Relaxed structures from a DFT study of a free-standing (001) film of 6 cation layers cut from polar orthorhombic (Pca21) ZrO2; polar axis c, with 1 × (O added as a peroxide) on each face per 27 Å² cell, faces named by its polarization as cut

They can include metastable forms, forms that only their symmetry keeps from distorting, and reference structures, such as a clean host or a free molecule. Many lattices were held, and may come from another functional. Learned potentials proposed many of the starting structures, and made any amorphous part.

A film (26 O and 12 Zr atoms), relaxed in r2SCAN+rVV10:
38
Lattice="5.0622 0 0 0 5.2732 0 0 0 29.4" pbc="T T F"
O 2.083 0.546 7.036
O 1.03 1.605 7.017
O 4.269 3.718 7.463
Zr 2.816 2.39 8.001
Zr 0.43 5.098 8.282
O 4.046 1.125 8.871
O 1.978 3.875 9.203
O 1.63 1.319 9.661
O 4.731 4.284 10.159
Zr 3.1 0.205 10.628
Zr 0.858 2.83 10.946
O 4.321 1.617 11.428
O 2.402 3.941 11.925
O 1.967 1.249 12.282
O 0.058 3.593 12.829
Zr 3.491 2.383 13.255
Zr 1.265 5.017 13.626
O 4.708 0.957 14.048
O 2.803 3.903 14.599
O 2.36 1.325 14.93
O 0.451 4.26 15.48
Zr 3.894 0.203 15.905
Zr 1.671 2.845 16.278
O 0.061 1.605 16.723
O 3.188 3.974 17.241
O 2.768 1.281 17.605
O 0.823 3.629 18.097
Zr 4.316 2.378 18.586
Zr 2.056 5.026 18.911
O 0.484 1.004 19.449
O 3.523 3.875 19.846
O 3.168 1.295 20.312
O 1.101 4.107 20.665
Zr 4.69 0.098 21.281
Zr 2.316 2.804 21.501
O 0.262 2.014 22.188
O 1.314 0.976 22.378
O 3.496 4.127 22.383

A film (26 O and 12 Zr atoms), relaxed in r2SCAN+rVV10:
38
Lattice="5.0622 0 0 0 5.2732 0 0 0 29.4" pbc="T T F"
O 3.145 1.763 7.003
O 2.073 2.805 7.035
O 0.059 4.765 7.35
Zr 1.352 0.932 7.952
Zr 3.848 3.459 8.239
O 2.57 4.941 8.848
O 5.034 1.865 9.159
O 2.486 2.165 9.656
O 4.76 4.29 10.014
Zr 3.537 0.627 10.578
Zr 1.007 2.999 10.899
O 2.266 4.575 11.454
O 5.005 1.415 11.859
O 2.474 1.753 12.271
O 0.127 3.878 12.67
Zr 1.402 0.176 13.215
Zr 3.941 2.551 13.574
O 2.649 4.117 14.127
O 5.014 0.987 14.519
O 2.481 1.313 14.924
O 4.83 3.458 15.303
Zr 3.53 4.995 15.887
Zr 1.022 2.135 16.208
O 2.315 3.66 16.839
O 4.971 0.618 17.149
O 2.448 0.848 17.598
O 0.038 3.167 17.872
Zr 1.318 4.557 18.631
Zr 3.892 1.797 18.745
O 2.558 3.173 19.482
O 0.285 0.762 19.752
O 2.84 0.69 20.345
O 0.212 3.509 20.439
Zr 1.578 2.166 21.209
Zr 4.167 4.849 21.425
O 2.832 3.468 22.109
O 0.884 0.395 22.397
O 4.884 1.446 22.362
